Relaxed crystal structures

Th9Fe2As8 (R-3m), relaxed in PBE:
{"group": "R-3m", "cell": {"a": 4.163, "c": 98.001}, "sites": [["Fe", "6c", 0, 0, 0.3337], ["Th", "6c", 0, 0, 0.0195], ["As", "6c", 0, 0, 0.2941], ["Th", "6c", 0, 0, 0.3908], ["As", "6c", 0, 0, 0.0756], ["Th", "6c", 0, 0, 0.2395], ["As", "6c", 0, 0, 0.4454], ["Th", "6c", 0, 0, 0.1302], ["As", "6c", 0, 0, 0.1849], ["Th", "3b", 0, 0, 0.5]]}
